Relaxed structures from a DFT study of RuH(PF3) adsorbed on Al-terminated RuAl(100)

They can include metastable forms and reference structures, such as a clean host or a free molecule. Learned potentials proposed many of the starting structures, and made any amorphous part.

A slab (Al48F3HPRu37), relaxed in rev-vdW-DF2 with the first 48 atoms held:
90
Lattice="10.7907 0 0 -4.1503 9.9606 0 0 0 27.5" pbc="T T F"
Al 0 0 6
Al 4.15 0.83 6
Al 8.3 1.66 6
Al 1.66 2.49 6
Al 5.81 3.32 6
Al -0.83 4.15 6
Al 3.32 4.98 6
Al 7.471 5.81 6
Al 0.83 6.64 6
Al 4.98 7.471 6
Al -1.66 8.3 6
Al 2.49 9.131 6
Ru 2.075 0.415 7.496
Ru 6.225 1.245 7.496
Ru -0.415 2.075 7.496
Ru 3.735 2.905 7.496
Ru 7.886 3.735 7.496
Ru 1.245 4.565 7.496
Ru 5.395 5.395 7.496
Ru -1.245 6.225 7.496
Ru 2.905 7.056 7.496
Ru 7.055 7.886 7.496
Ru 0.415 8.716 7.496
Ru 4.565 9.546 7.496
Al 0 0 8.993
Al 4.15 0.83 8.993
Al 8.3 1.66 8.993
Al 1.66 2.49 8.993
Al 5.81 3.32 8.993
Al -0.83 4.15 8.993
Al 3.32 4.98 8.993
Al 7.471 5.81 8.993
Al 0.83 6.64 8.993
Al 4.98 7.471 8.993
Al -1.66 8.3 8.993
Al 2.49 9.131 8.993
Ru 2.075 0.415 10.489
Ru 6.225 1.245 10.489
Ru -0.415 2.075 10.489
Ru 3.735 2.905 10.489
Ru 7.886 3.735 10.489
Ru 1.245 4.565 10.489
Ru 5.395 5.395 10.489
Ru -1.245 6.225 10.489
Ru 2.905 7.056 10.489
Ru 7.055 7.886 10.489
Ru 0.415 8.716 10.489
Ru 4.565 9.546 10.489
Al 0.002 0.008 11.971
Al 4.129 0.834 11.982
Al 8.314 1.661 11.972
Al 1.671 2.488 11.993
Al 5.798 3.34 11.981
Al -0.821 4.142 11.972
Al 3.324 4.97 11.992
Al 7.474 5.81 11.966
Al 0.841 6.631 11.969
Al 4.974 7.469 11.968
Al -1.662 8.299 11.966
Al 2.494 9.12 11.97
Ru 6.223 1.252 13.383
Ru 2.071 0.408 13.538
Ru 7.897 3.727 13.506
Ru 1.254 4.557 13.534
Ru 5.398 5.411 13.53
Ru -1.235 6.219 13.532
Ru 7.054 7.886 13.517
Ru 0.422 8.703 13.495
Ru 4.56 9.549 13.502
Ru -0.446 2.066 13.573
Ru 3.788 2.866 13.643
Ru 2.901 7.087 13.567
Al 1.647 2.477 14.803
Al -0.83 4.147 14.802
Al 3.325 4.998 14.797
Al 7.479 5.814 14.781
Al 0.835 6.643 14.801
Al 4.98 7.495 14.802
Al -1.659 8.293 14.785
Al 6.623 9.949 14.802
Al 4.121 0.715 14.918
Al 8.204 1.628 14.911
Al 5.886 3.426 14.908
Al 2.464 9.24 14.885
Ru 6.027 1.451 16.251
H 7.39 0.755 16.848
P 5.478 1.851 18.32
F 4.118 2.617 18.678
F 6.423 2.737 19.249
F 5.282 0.656 19.355

A slab (Al48F3HPRu37), relaxed in rev-vdW-DF2 with the first 48 atoms held:
90
Lattice="10.7907 0 0 -4.1503 9.9606 0 0 0 27.5" pbc="T T F"
Al 0 0 6
Al 4.15 0.83 6
Al 8.3 1.66 6
Al 1.66 2.49 6
Al 5.81 3.32 6
Al -0.83 4.15 6
Al 3.32 4.98 6
Al 7.471 5.81 6
Al 0.83 6.64 6
Al 4.98 7.471 6
Al -1.66 8.3 6
Al 2.49 9.131 6
Ru 2.075 0.415 7.496
Ru 6.225 1.245 7.496
Ru -0.415 2.075 7.496
Ru 3.735 2.905 7.496
Ru 7.886 3.735 7.496
Ru 1.245 4.565 7.496
Ru 5.395 5.395 7.496
Ru -1.245 6.225 7.496
Ru 2.905 7.056 7.496
Ru 7.055 7.886 7.496
Ru 0.415 8.716 7.496
Ru 4.565 9.546 7.496
Al 0 0 8.993
Al 4.15 0.83 8.993
Al 8.3 1.66 8.993
Al 1.66 2.49 8.993
Al 5.81 3.32 8.993
Al -0.83 4.15 8.993
Al 3.32 4.98 8.993
Al 7.471 5.81 8.993
Al 0.83 6.64 8.993
Al 4.98 7.471 8.993
Al -1.66 8.3 8.993
Al 2.49 9.131 8.993
Ru 2.075 0.415 10.489
Ru 6.225 1.245 10.489
Ru -0.415 2.075 10.489
Ru 3.735 2.905 10.489
Ru 7.886 3.735 10.489
Ru 1.245 4.565 10.489
Ru 5.395 5.395 10.489
Ru -1.245 6.225 10.489
Ru 2.905 7.056 10.489
Ru 7.055 7.886 10.489
Ru 0.415 8.716 10.489
Ru 4.565 9.546 10.489
Al 4.155 0.825 11.971
Al 8.299 1.658 11.967
Al 1.654 2.493 11.972
Al 5.813 3.312 11.969
Al -0.812 4.15 11.975
Al 3.31 4.979 11.971
Al 7.488 5.816 11.976
Al 0.828 6.637 11.97
Al 4.979 7.49 11.977
Al -1.682 8.294 11.983
Al 2.482 9.144 11.975
Al 6.645 9.938 11.982
Ru 5.398 5.403 13.386
Ru 2.071 0.406 13.531
Ru -0.407 2.071 13.535
Ru 3.737 2.907 13.49
Ru 7.889 3.724 13.504
Ru -1.239 6.22 13.53
Ru 2.895 7.05 13.511
Ru 0.407 8.72 13.536
Ru 4.558 9.555 13.525
Ru 6.218 1.284 13.566
Ru 1.285 4.574 13.572
Ru 7.013 7.819 13.634
Al 4.142 0.857 14.799
Al 8.302 1.665 14.802
Al 1.688 2.49 14.799
Al -0.81 4.146 14.786
Al 0.83 6.643 14.804
Al -1.663 8.291 14.798
Al 2.478 9.148 14.784
Al 6.635 9.956 14.795
Al 5.785 3.429 14.885
Al 3.426 4.986 14.905
Al 7.551 5.718 14.917
Al 4.866 7.536 14.911
Ru 5.518 5.657 16.25
H 4.569 4.468 16.864
P 5.874 6.257 18.314
F 6.789 7.526 18.656
F 6.569 5.26 19.343
F 4.656 6.666 19.257

A slab (Al48F3HPRu37), relaxed in rev-vdW-DF2 with the first 48 atoms held:
90
Lattice="10.7907 0 0 -4.1503 9.9606 0 0 0 27.5" pbc="T T F"
Al 0 0 6
Al 4.15 0.83 6
Al 8.3 1.66 6
Al 1.66 2.49 6
Al 5.81 3.32 6
Al -0.83 4.15 6
Al 3.32 4.98 6
Al 7.471 5.81 6
Al 0.83 6.64 6
Al 4.98 7.471 6
Al -1.66 8.3 6
Al 2.49 9.131 6
Ru 2.075 0.415 7.496
Ru 6.225 1.245 7.496
Ru -0.415 2.075 7.496
Ru 3.735 2.905 7.496
Ru 7.886 3.735 7.496
Ru 1.245 4.565 7.496
Ru 5.395 5.395 7.496
Ru -1.245 6.225 7.496
Ru 2.905 7.056 7.496
Ru 7.055 7.886 7.496
Ru 0.415 8.716 7.496
Ru 4.565 9.546 7.496
Al 0 0 8.993
Al 4.15 0.83 8.993
Al 8.3 1.66 8.993
Al 1.66 2.49 8.993
Al 5.81 3.32 8.993
Al -0.83 4.15 8.993
Al 3.32 4.98 8.993
Al 7.471 5.81 8.993
Al 0.83 6.64 8.993
Al 4.98 7.471 8.993
Al -1.66 8.3 8.993
Al 2.49 9.131 8.993
Ru 2.075 0.415 10.489
Ru 6.225 1.245 10.489
Ru -0.415 2.075 10.489
Ru 3.735 2.905 10.489
Ru 7.886 3.735 10.489
Ru 1.245 4.565 10.489
Ru 5.395 5.395 10.489
Ru -1.245 6.225 10.489
Ru 2.905 7.056 10.489
Ru 7.055 7.886 10.489
Ru 0.415 8.716 10.489
Ru 4.565 9.546 10.489
Al 4.148 0.829 11.966
Al 8.305 1.65 11.97
Al 1.662 2.498 11.971
Al 5.789 3.324 11.982
Al -0.816 4.151 11.972
Al 3.331 4.978 11.993
Al 7.458 5.83 11.981
Al 0.839 6.632 11.972
Al 4.985 7.46 11.992
Al -1.657 8.3 11.966
Al 2.502 9.121 11.969
Al 6.634 9.959 11.968
Ru 7.883 3.742 13.383
Ru 2.074 0.416 13.517
Ru 6.232 1.232 13.494
Ru -0.42 2.078 13.501
Ru 3.731 2.898 13.539
Ru -1.234 6.217 13.507
Ru 2.915 7.048 13.534
Ru 7.058 7.901 13.531
Ru 0.426 8.709 13.532
Ru 1.214 4.556 13.573
Ru 5.448 5.356 13.644
Ru 4.561 9.577 13.567
Al 0 0.024 14.802
Al 4.152 0.822 14.785
Al 1.643 2.479 14.802
Al 3.307 4.967 14.803
Al 0.831 6.637 14.802
Al 4.985 7.489 14.797
Al -1.652 8.305 14.782
Al 2.495 9.133 14.801
Al 8.274 1.77 14.886
Al 5.782 3.204 14.918
Al -0.926 4.117 14.91
Al 7.546 5.915 14.908
Ru 7.686 3.938 16.251
H 9.048 3.24 16.848
P 7.123 4.306 18.323
F 5.765 5.071 18.683
F 6.91 3.089 19.33
F 8.064 5.165 19.28

A slab (Al48F3HPRu37), relaxed in rev-vdW-DF2 with the first 48 atoms held:
90
Lattice="10.7907 0 0 -4.1503 9.9606 0 0 0 27.5" pbc="T T F"
Al 0 0 6
Al 4.15 0.83 6
Al 8.3 1.66 6
Al 1.66 2.49 6
Al 5.81 3.32 6
Al -0.83 4.15 6
Al 3.32 4.98 6
Al 7.471 5.81 6
Al 0.83 6.64 6
Al 4.98 7.471 6
Al -1.66 8.3 6
Al 2.49 9.131 6
Ru 2.075 0.415 7.496
Ru 6.225 1.245 7.496
Ru -0.415 2.075 7.496
Ru 3.735 2.905 7.496
Ru 7.886 3.735 7.496
Ru 1.245 4.565 7.496
Ru 5.395 5.395 7.496
Ru -1.245 6.225 7.496
Ru 2.905 7.056 7.496
Ru 7.055 7.886 7.496
Ru 0.415 8.716 7.496
Ru 4.565 9.546 7.496
Al 0 0 8.993
Al 4.15 0.83 8.993
Al 8.3 1.66 8.993
Al 1.66 2.49 8.993
Al 5.81 3.32 8.993
Al -0.83 4.15 8.993
Al 3.32 4.98 8.993
Al 7.471 5.81 8.993
Al 0.83 6.64 8.993
Al 4.98 7.471 8.993
Al -1.66 8.3 8.993
Al 2.49 9.131 8.993
Ru 2.075 0.415 10.489
Ru 6.225 1.245 10.489
Ru -0.415 2.075 10.489
Ru 3.735 2.905 10.489
Ru 7.886 3.735 10.489
Ru 1.245 4.565 10.489
Ru 5.395 5.395 10.489
Ru -1.245 6.225 10.489
Ru 2.905 7.056 10.489
Ru 7.055 7.886 10.489
Ru 0.415 8.716 10.489
Ru 4.565 9.546 10.489
Al 10.783 0.014 11.975
Al 4.154 0.807 11.982
Al 8.305 1.655 11.971
Al 1.658 2.488 11.968
Al 5.804 3.323 11.971
Al -0.827 4.141 11.969
Al 3.338 4.979 11.975
Al 7.461 5.81 11.97
Al 0.848 6.646 11.977
Al 4.979 7.467 11.969
Al -1.662 8.319 11.977
Al 2.467 9.125 11.983
Ru -1.242 6.232 13.387
Ru 2.067 0.423 13.526
Ru 6.221 1.237 13.532
Ru 3.743 2.9 13.536
Ru 7.887 3.737 13.49
Ru 1.248 4.553 13.506
Ru 2.913 7.051 13.528
Ru 7.044 7.882 13.509
Ru 4.557 9.55 13.536
Ru -0.423 2.115 13.568
Ru 5.435 5.404 13.571
Ru 0.371 8.649 13.636
Al 10.778 0.018 14.784
Al 4.144 0.825 14.796
Al 8.292 1.687 14.799
Al 1.662 2.494 14.802
Al 5.839 3.321 14.799
Al 3.341 4.976 14.785
Al 4.981 7.473 14.803
Al 2.488 9.122 14.797
Al -0.859 4.257 14.891
Al 7.578 5.82 14.899
Al 0.92 6.551 14.916
Al -1.777 8.36 14.913
Ru -1.099 6.476 16.249
H -1.979 5.246 16.88
P -0.716 7.072 18.309
F 0.173 8.362 18.641
F 0.031 6.086 19.313
F -1.922 7.439 19.283

A slab (Al48F3HPRu37), relaxed in rev-vdW-DF2 with the first 48 atoms held:
90
Lattice="10.7907 0 0 -4.1503 9.9606 0 0 0 27.5" pbc="T T F"
Al 0 0 6
Al 4.15 0.83 6
Al 8.3 1.66 6
Al 1.66 2.49 6
Al 5.81 3.32 6
Al -0.83 4.15 6
Al 3.32 4.98 6
Al 7.471 5.81 6
Al 0.83 6.64 6
Al 4.98 7.471 6
Al -1.66 8.3 6
Al 2.49 9.131 6
Ru 2.075 0.415 7.496
Ru 6.225 1.245 7.496
Ru -0.415 2.075 7.496
Ru 3.735 2.905 7.496
Ru 7.886 3.735 7.496
Ru 1.245 4.565 7.496
Ru 5.395 5.395 7.496
Ru -1.245 6.225 7.496
Ru 2.905 7.056 7.496
Ru 7.055 7.886 7.496
Ru 0.415 8.716 7.496
Ru 4.565 9.546 7.496
Al 0 0 8.993
Al 4.15 0.83 8.993
Al 8.3 1.66 8.993
Al 1.66 2.49 8.993
Al 5.81 3.32 8.993
Al -0.83 4.15 8.993
Al 3.32 4.98 8.993
Al 7.471 5.81 8.993
Al 0.83 6.64 8.993
Al 4.98 7.471 8.993
Al -1.66 8.3 8.993
Al 2.49 9.131 8.993
Ru 2.075 0.415 10.489
Ru 6.225 1.245 10.489
Ru -0.415 2.075 10.489
Ru 3.735 2.905 10.489
Ru 7.886 3.735 10.489
Ru 1.245 4.565 10.489
Ru 5.395 5.395 10.489
Ru -1.245 6.225 10.489
Ru 2.905 7.056 10.489
Ru 7.055 7.886 10.489
Ru 0.415 8.716 10.489
Ru 4.565 9.546 10.489
Al -0.002 0.019 11.977
Al 4.128 0.824 11.983
Al 8.293 1.674 11.975
Al 1.665 2.467 11.982
Al 5.815 3.315 11.971
Al -0.832 4.148 11.967
Al 3.314 4.983 11.971
Al 7.474 5.802 11.969
Al 0.848 6.64 11.975
Al 4.97 7.47 11.97
Al -1.643 8.306 11.977
Al 2.488 9.127 11.97
Ru 7.058 7.893 13.387
Ru 6.217 1.25 13.536
Ru -0.423 2.084 13.526
Ru 3.731 2.897 13.532
Ru 1.253 4.561 13.535
Ru 5.397 5.397 13.49
Ru -1.241 6.214 13.505
Ru 0.422 8.71 13.529
Ru 4.554 9.541 13.511
Ru 2.032 0.348 13.636
Ru 7.878 3.775 13.567
Ru 2.946 7.064 13.572
Al 4.148 0.821 14.797
Al 8.288 1.678 14.784
Al 1.654 2.485 14.795
Al 5.802 3.347 14.799
Al -0.829 4.154 14.802
Al 3.348 4.981 14.799
Al 0.85 6.636 14.786
Al 2.491 9.133 14.803
Al 10.675 0.063 14.912
Al 7.444 5.918 14.888
Al 5.087 7.478 14.903
Al -1.575 8.209 14.917
Ru 7.188 8.145 16.25
H 6.269 6.938 16.873
P -3.245 8.755 18.31
F 1.823 0.062 18.645
F 6.327 9.172 19.249
F -2.553 7.762 19.346
